Relaxed structures from a DFT study of interstitial C at the intrinsic stacking fault on (111) in Cu (Fm-3m)

They can include metastable forms and reference structures, such as a clean host or a free molecule. Learned potentials proposed many of the starting structures, and made any amorphous part.

A guest at one site (CCu132), relaxed in r2SCAN:
133
Lattice="7.5852 -4.3793 0 0 8.7586 0 0 0 22.7193" pbc="T T T"
Cu 1.265 -0.73 2.047
Cu 0 1.461 2.047
Cu 6.32 3.649 2.047
Cu 5.055 -2.919 2.052
Cu 3.793 -0.73 2.054
Cu 6.321 -0.73 2.054
Cu 2.53 1.461 2.052
Cu 5.057 1.459 2.054
Cu 1.264 3.65 2.054
Cu 3.792 3.649 2.054
Cu 0 5.837 2.052
Cu 2.529 5.839 2.054
Cu 6.32 -3.649 4.099
Cu 2.526 -1.459 4.107
Cu 5.055 -1.459 4.113
Cu 1.265 0.731 4.099
Cu 3.795 0.731 4.113
Cu 6.321 0.727 4.113
Cu 0 2.917 4.107
Cu 2.53 2.921 4.113
Cu 5.059 2.921 4.107
Cu 1.264 5.107 4.113
Cu 3.791 5.11 4.113
Cu 0 7.297 4.099
Cu 0 0 6.148
Cu 3.783 -2.184 6.17
Cu 6.316 -2.191 6.16
Cu 2.53 0.005 6.16
Cu 5.057 0 6.179
Cu 1.269 2.188 6.16
Cu 3.802 2.195 6.17
Cu 6.325 2.186 6.16
Cu 0 4.368 6.17
Cu 2.528 4.379 6.179
Cu 5.056 4.385 6.16
Cu 1.26 6.565 6.16
Cu 5.033 -2.906 8.216
Cu 1.27 -0.733 8.199
Cu 3.784 -0.718 8.234
Cu 6.315 -0.744 8.234
Cu 0 1.466 8.199
Cu 2.552 1.473 8.216
Cu 5.071 1.461 8.234
Cu 1.27 3.636 8.234
Cu 6.315 3.646 8.199
Cu 3.801 3.661 8.234
Cu 0 5.812 8.216
Cu 2.514 5.841 8.234
Cu 6.249 -3.608 10.232
Cu 1.336 0.771 10.232
Cu 0 7.216 10.232
Cu 2.547 -1.471 10.305
Cu 5.044 -1.446 10.307
Cu 3.811 0.734 10.307
Cu 6.316 0.712 10.307
Cu 0 2.941 10.305
Cu 2.541 2.933 10.307
Cu 5.038 2.909 10.305
Cu 1.27 5.091 10.307
Cu 3.775 5.113 10.307
C 0 0 11.354
Cu 5.038 -2.909 12.404
Cu 3.811 -0.734 12.402
Cu 6.316 -0.712 12.402
Cu 5.044 1.446 12.402
Cu 2.547 1.47 12.404
Cu 3.775 3.645 12.402
Cu 1.27 3.667 12.402
Cu 0 5.818 12.404
Cu 2.541 5.825 12.402
Cu 1.336 -0.771 12.477
Cu 0 1.543 12.477
Cu 6.249 3.608 12.477
Cu 6.315 -3.646 14.51
Cu 2.552 -1.473 14.493
Cu 5.071 -1.462 14.475
Cu 1.27 0.733 14.51
Cu 3.784 0.718 14.475
Cu 6.315 0.743 14.475
Cu 0 2.946 14.493
Cu 2.514 2.918 14.475
Cu 5.033 2.906 14.493
Cu 1.27 5.123 14.475
Cu 3.801 5.097 14.475
Cu 0 7.292 14.51
Cu 3.802 -2.195 16.539
Cu 6.325 -2.186 16.549
Cu 2.53 -0.005 16.549
Cu 5.057 0 16.53
Cu 1.26 2.193 16.549
Cu 3.783 2.184 16.539
Cu 6.316 2.191 16.549
Cu 0 4.39 16.539
Cu 2.528 4.379 16.53
Cu 5.056 4.374 16.549
Cu 1.269 6.571 16.549
Cu 0 0 16.561
Cu 5.059 -2.921 18.602
Cu 1.265 -0.731 18.61
Cu 3.795 -0.731 18.596
Cu 6.321 -0.728 18.596
Cu 0 1.461 18.61
Cu 2.526 1.458 18.602
Cu 5.055 1.459 18.596
Cu 3.791 3.648 18.596
Cu 6.32 3.649 18.61
Cu 1.264 3.652 18.596
Cu 0 5.841 18.602
Cu 2.53 5.838 18.596
Cu 6.32 -3.649 20.662
Cu 2.53 -1.461 20.657
Cu 5.057 -1.46 20.655
Cu 1.265 0.73 20.662
Cu 3.793 0.73 20.655
Cu 6.321 0.73 20.655
Cu 0 2.921 20.657
Cu 2.529 2.92 20.655
Cu 5.055 2.919 20.657
Cu 1.264 5.109 20.655
Cu 3.792 5.109 20.655
Cu 0 7.298 20.662
Cu 3.793 -2.19 22.714
Cu 6.32 -2.189 22.714
Cu 0 0 22.714
Cu 2.529 0 22.714
Cu 5.057 0 22.714
Cu 1.265 2.19 22.714
Cu 3.793 2.19 22.714
Cu 6.32 2.189 22.714
Cu 0 4.379 22.714
Cu 2.528 4.379 22.714
Cu 5.056 4.379 22.714
Cu 1.265 6.568 22.714

A guest at one site (CCu132), relaxed in r2SCAN:
133
Lattice="7.5852 -4.3793 0 0 8.7586 0 0 0 22.7193" pbc="T T T"
Cu 7.583 -2.919 2.046
Cu 1.265 -0.73 2.038
Cu 3.793 -0.73 2.038
Cu 6.319 -0.727 2.044
Cu 2.529 1.459 2.038
Cu 5.06 1.461 2.046
Cu 1.263 3.645 2.044
Cu 3.795 3.645 2.044
Cu 6.324 3.652 2.044
Cu 0.005 5.839 2.044
Cu 2.529 5.836 2.046
Cu 5.053 5.839 2.044
Cu 6.314 -3.644 4.103
Cu 5.055 -1.459 4.1
Cu 7.577 -1.457 4.103
Cu 1.261 0.731 4.094
Cu 3.797 0.731 4.094
Cu 6.328 0.735 4.103
Cu 2.529 2.916 4.1
Cu 5.066 2.922 4.103
Cu 1.266 5.1 4.103
Cu 3.791 5.1 4.103
Cu 0.003 7.3 4.1
Cu 2.529 7.294 4.094
Cu 2.529 0 6.131
Cu 6.314 -2.186 6.172
Cu 5.073 0.006 6.15
Cu 1.252 2.199 6.15
Cu 3.806 2.199 6.15
Cu 6.328 2.193 6.172
Cu 0 4.379 6.164
Cu 2.529 4.371 6.172
Cu 5.057 4.379 6.164
Cu 7.57 4.385 6.15
Cu 1.262 6.552 6.15
Cu 3.795 6.552 6.15
Cu 7.566 -2.909 8.237
Cu 3.867 -0.773 8.174
Cu 6.339 -0.732 8.238
Cu 7.575 1.445 8.238
Cu 2.529 1.544 8.174
Cu 5.077 1.47 8.237
Cu 6.304 3.647 8.238
Cu 1.257 3.665 8.238
Cu 3.8 3.665 8.238
Cu 2.529 5.816 8.237
Cu 5.067 5.824 8.238
Cu 1.191 7.986 8.174
C 2.529 0 9.29
Cu 5.076 -1.471 10.331
Cu 7.572 -1.446 10.33
Cu 6.34 0.734 10.33
Cu 2.529 2.941 10.331
Cu 5.071 2.933 10.33
Cu 7.567 2.908 10.331
Cu 1.259 5.09 10.33
Cu 3.798 5.09 10.33
Cu 6.303 5.114 10.33
Cu 1.19 0.772 10.405
Cu 3.867 0.772 10.405
Cu 2.529 7.213 10.405
Cu 7.562 -2.906 12.424
Cu 3.799 -0.734 12.438
Cu 6.314 -0.719 12.412
Cu 2.529 1.466 12.438
Cu 5.081 1.473 12.424
Cu 1.259 3.637 12.412
Cu 3.799 3.637 12.412
Cu 6.329 3.66 12.412
Cu 0.014 5.84 12.412
Cu 2.529 5.811 12.424
Cu 5.044 5.84 12.412
Cu 1.259 8.025 12.438
Cu 6.316 -3.647 14.482
Cu 5.061 -1.463 14.482
Cu 7.58 -1.457 14.482
Cu 1.262 0.731 14.481
Cu 3.796 0.731 14.481
Cu 6.327 0.733 14.482
Cu 2.529 2.924 14.482
Cu 5.063 2.922 14.482
Cu 7.582 2.917 14.482
Cu 1.265 5.102 14.482
Cu 3.793 5.102 14.482
Cu 2.529 7.295 14.481
Cu 6.322 -2.19 16.54
Cu 2.529 0 16.536
Cu 5.059 0 16.534
Cu 1.264 2.191 16.534
Cu 3.794 2.191 16.534
Cu 6.321 2.189 16.54
Cu 0 4.379 16.541
Cu 2.529 4.379 16.54
Cu 5.057 4.379 16.541
Cu 7.584 4.379 16.534
Cu 1.264 6.567 16.534
Cu 3.794 6.567 16.534
Cu 5.057 -2.919 18.594
Cu 1.264 -0.731 18.59
Cu 3.793 -0.731 18.59
Cu 6.32 -0.731 18.594
Cu 0.001 1.459 18.593
Cu 2.529 1.46 18.59
Cu 5.057 1.459 18.593
Cu 1.265 3.648 18.594
Cu 3.792 3.648 18.594
Cu 6.323 3.649 18.594
Cu 0.001 5.84 18.594
Cu 2.529 5.839 18.593
Cu 2.529 -1.459 20.646
Cu 1.266 0.729 20.646
Cu 3.792 0.729 20.646
Cu 6.321 -3.648 20.65
Cu 5.058 -1.46 20.651
Cu 7.584 -1.461 20.65
Cu 6.322 0.731 20.65
Cu 2.529 2.919 20.651
Cu 5.059 2.918 20.65
Cu 1.266 5.107 20.65
Cu 3.792 5.107 20.65
Cu 0 7.298 20.651
Cu 6.319 -2.189 22.71
Cu 0.001 0.002 22.703
Cu 2.529 0 22.704
Cu 5.057 0.002 22.703
Cu 1.263 2.188 22.703
Cu 3.795 2.188 22.703
Cu 6.324 2.19 22.71
Cu 0 4.379 22.707
Cu 2.529 4.376 22.71
Cu 5.057 4.379 22.707
Cu 1.267 6.568 22.703
Cu 3.791 6.568 22.703

A guest at one site (CCu132), relaxed in r2SCAN:
133
Lattice="7.5852 -4.3793 0 0 8.7586 0 0 0 22.7193" pbc="T T T"
Cu 5.05 -2.914 2.038
Cu 7.582 -2.918 2.028
Cu 3.791 -0.729 2.034
Cu 6.312 -0.728 2.038
Cu 2.533 1.461 2.028
Cu 5.065 1.465 2.038
Cu 1.265 3.646 2.034
Cu 3.802 3.652 2.038
Cu 6.324 3.65 2.034
Cu 0.002 5.829 2.038
Cu 2.527 5.829 2.038
Cu 1.265 8.023 2.028
Cu 5.05 -1.456 4.107
Cu 7.572 -1.45 4.084
Cu 1.265 0.729 4.064
Cu 3.809 0.736 4.084
Cu 6.322 0.729 4.1
Cu 2.543 2.929 4.084
Cu 5.065 2.923 4.107
Cu 7.583 2.902 4.084
Cu 1.265 5.1 4.107
Cu 3.793 5.108 4.1
Cu 6.306 5.115 4.084
Cu 2.531 7.281 4.084
Cu 2.603 -0.044 6.106
Cu 1.265 2.274 6.106
Cu 7.512 4.336 6.106
Cu 6.302 -2.179 6.173
Cu 5.075 -0.003 6.175
Cu 7.579 0.015 6.175
Cu 3.813 2.2 6.173
Cu 6.311 2.175 6.175
Cu 2.536 4.394 6.175
Cu 5.04 4.377 6.175
Cu 1.265 6.545 6.173
Cu 3.803 6.554 6.175
C 1.265 0.729 7.222
Cu 7.509 -2.876 8.33
Cu 3.811 -0.741 8.264
Cu 6.309 -0.716 8.264
Cu 7.579 1.441 8.264
Cu 2.606 1.503 8.33
Cu 5.076 1.462 8.264
Cu 6.303 3.638 8.264
Cu 1.265 3.669 8.264
Cu 3.805 3.663 8.264
Cu 2.536 5.82 8.264
Cu 5.038 5.841 8.264
Cu 1.265 7.939 8.33
Cu 5.063 -1.464 10.335
Cu 6.322 0.729 10.344
Cu 5.052 2.916 10.335
Cu 1.265 5.114 10.335
Cu 3.793 5.108 10.344
Cu 7.582 -1.443 10.355
Cu 1.265 0.729 10.371
Cu 3.81 0.723 10.355
Cu 2.532 2.936 10.355
Cu 7.572 2.907 10.355
Cu 6.305 5.102 10.355
Cu 2.542 7.286 10.355
Cu 5.052 -2.916 12.417
Cu 7.583 -2.919 12.413
Cu 3.794 -0.732 12.413
Cu 6.315 -0.728 12.417
Cu 2.532 1.461 12.413
Cu 5.063 1.464 12.417
Cu 6.32 3.648 12.413
Cu 1.265 3.65 12.413
Cu 3.8 3.651 12.417
Cu 0.002 5.831 12.417
Cu 2.528 5.831 12.417
Cu 1.265 8.024 12.413
Cu 6.32 -3.65 14.471
Cu 5.056 -1.46 14.478
Cu 7.584 -1.46 14.471
Cu 1.265 0.729 14.473
Cu 3.795 0.73 14.471
Cu 6.322 0.729 14.48
Cu 2.53 2.92 14.471
Cu 5.059 2.919 14.478
Cu 1.265 5.107 14.478
Cu 3.793 5.108 14.48
Cu 0 7.296 14.471
Cu 2.529 7.296 14.471
Cu 3.792 -2.19 16.531
Cu 6.321 -2.19 16.53
Cu 2.53 -0.001 16.527
Cu 5.056 -0.001 16.531
Cu 1.265 2.19 16.527
Cu 3.793 2.189 16.53
Cu 6.322 2.19 16.531
Cu 0.001 4.377 16.531
Cu 2.529 4.377 16.531
Cu 5.058 4.379 16.531
Cu 1.265 6.568 16.53
Cu 0 8.757 16.527
Cu 5.057 -2.919 18.586
Cu 1.265 -0.73 18.582
Cu 3.794 -0.731 18.587
Cu 6.32 -0.731 18.586
Cu 0.002 1.458 18.582
Cu 2.528 1.458 18.582
Cu 5.058 1.461 18.586
Cu 1.265 3.649 18.587
Cu 3.795 3.648 18.586
Cu 6.321 3.648 18.587
Cu 0.002 5.837 18.586
Cu 2.528 5.837 18.586
Cu 6.322 -3.648 20.639
Cu 5.055 -1.459 20.646
Cu 7.584 -1.462 20.639
Cu 1.265 0.729 20.639
Cu 3.793 0.731 20.639
Cu 6.322 0.729 20.643
Cu 2.531 2.918 20.639
Cu 5.059 2.92 20.646
Cu 1.265 5.106 20.646
Cu 3.793 5.108 20.643
Cu 0.002 7.297 20.639
Cu 2.527 7.297 20.639
Cu 6.319 -2.189 22.7
Cu 0.001 -0.001 22.692
Cu 2.529 -0.001 22.692
Cu 5.055 0.003 22.699
Cu 7.584 -0.005 22.699
Cu 1.265 2.188 22.692
Cu 3.796 2.19 22.7
Cu 6.326 2.189 22.699
Cu 2.531 4.374 22.699
Cu 5.06 4.382 22.699
Cu 1.265 6.565 22.7
Cu 3.789 6.569 22.699

A guest at one site (CCu132), relaxed in r2SCAN:
133
Lattice="7.5852 -4.3793 0 0 8.7586 0 0 0 22.7193" pbc="T T T"
C 1.264 0.73 1.028
Cu 7.511 -2.877 2.141
Cu 3.812 -0.741 2.075
Cu 6.31 -0.716 2.073
Cu 7.579 1.443 2.073
Cu 2.603 1.503 2.141
Cu 5.075 1.462 2.073
Cu 6.302 3.638 2.075
Cu 1.264 3.671 2.075
Cu 3.804 3.663 2.073
Cu 2.535 5.822 2.073
Cu 5.039 5.842 2.073
Cu 1.264 7.942 2.141
Cu 5.064 -1.464 4.141
Cu 6.321 0.73 4.148
Cu 5.05 2.915 4.141
Cu 1.264 5.117 4.141
Cu 3.793 5.109 4.148
Cu 7.583 -1.443 4.163
Cu 1.264 0.73 4.182
Cu 3.809 0.723 4.163
Cu 2.531 2.936 4.163
Cu 7.572 2.909 4.163
Cu 6.305 5.103 4.163
Cu 2.542 7.288 4.163
Cu 3.802 -2.193 6.21
Cu 6.324 -2.191 6.213
Cu 2.532 -0.002 6.218
Cu 5.064 -0.006 6.21
Cu 1.264 2.194 6.218
Cu 3.79 2.188 6.213
Cu 6.312 2.186 6.21
Cu 0.002 4.388 6.21
Cu 2.527 4.388 6.21
Cu 5.05 4.373 6.21
Cu 7.582 4.377 6.218
Cu 1.264 6.571 6.213
Cu 1.264 -0.73 8.272
Cu 3.795 -0.731 8.266
Cu 6.325 -0.731 8.267
Cu 0 1.459 8.272
Cu 2.528 1.459 8.272
Cu 5.055 1.457 8.267
Cu 7.584 1.463 8.267
Cu 3.789 3.649 8.267
Cu 6.319 3.648 8.266
Cu 1.264 3.652 8.266
Cu 2.53 5.842 8.267
Cu 5.059 5.836 8.267
Cu 2.53 -1.46 10.329
Cu 5.058 -1.461 10.324
Cu 1.264 0.73 10.327
Cu 3.793 0.728 10.329
Cu 6.321 0.73 10.326
Cu 0.001 2.921 10.329
Cu 2.527 2.921 10.329
Cu 5.056 2.919 10.324
Cu 7.584 2.92 10.329
Cu 1.264 5.11 10.324
Cu 3.793 5.109 10.326
Cu 6.321 5.107 10.329
Cu 5.057 -2.918 12.393
Cu 1.264 -0.729 12.392
Cu 3.794 -0.731 12.395
Cu 6.32 -0.731 12.393
Cu 0.001 1.459 12.392
Cu 2.528 1.459 12.392
Cu 5.057 1.461 12.393
Cu 3.794 3.649 12.393
Cu 6.32 3.648 12.395
Cu 1.264 3.651 12.395
Cu 0.002 5.838 12.393
Cu 2.527 5.838 12.393
Cu 6.321 -3.648 14.45
Cu 5.056 -1.459 14.456
Cu 7.584 -1.461 14.45
Cu 1.264 0.73 14.452
Cu 3.793 0.731 14.45
Cu 6.321 0.73 14.453
Cu 2.53 2.919 14.45
Cu 5.058 2.92 14.456
Cu 1.264 5.107 14.456
Cu 3.793 5.109 14.453
Cu 0.002 7.298 14.45
Cu 2.527 7.298 14.45
Cu 6.319 -2.189 16.51
Cu 0 0 16.503
Cu 2.528 0 16.503
Cu 5.055 0.003 16.509
Cu 7.584 -0.004 16.509
Cu 1.264 2.189 16.503
Cu 3.795 2.191 16.51
Cu 6.325 2.19 16.509
Cu 2.53 4.375 16.509
Cu 5.059 4.382 16.509
Cu 1.264 6.566 16.51
Cu 3.789 6.569 16.509
Cu 5.05 -2.914 18.566
Cu 7.582 -2.918 18.558
Cu 3.79 -0.729 18.563
Cu 6.312 -0.727 18.566
Cu 2.532 1.462 18.558
Cu 5.064 1.466 18.566
Cu 1.264 3.646 18.563
Cu 3.802 3.652 18.566
Cu 6.324 3.651 18.563
Cu 0.002 5.83 18.566
Cu 2.527 5.83 18.566
Cu 1.264 8.024 18.558
Cu 5.05 -1.456 20.635
Cu 7.572 -1.449 20.613
Cu 1.264 0.73 20.594
Cu 3.809 0.736 20.613
Cu 6.321 0.73 20.628
Cu 2.542 2.93 20.613
Cu 5.064 2.923 20.635
Cu 7.583 2.902 20.613
Cu 1.264 5.101 20.635
Cu 3.793 5.109 20.628
Cu 6.305 5.115 20.613
Cu 2.531 7.282 20.613
Cu 2.604 -0.044 22.635
Cu 1.264 2.276 22.635
Cu 7.51 4.336 22.635
Cu 6.302 -2.179 22.701
Cu 5.075 -0.003 22.703
Cu 7.579 0.017 22.703
Cu 3.812 2.2 22.701
Cu 6.31 2.175 22.703
Cu 2.535 4.396 22.703
Cu 5.039 4.376 22.703
Cu 1.264 6.547 22.701
Cu 3.804 6.554 22.703
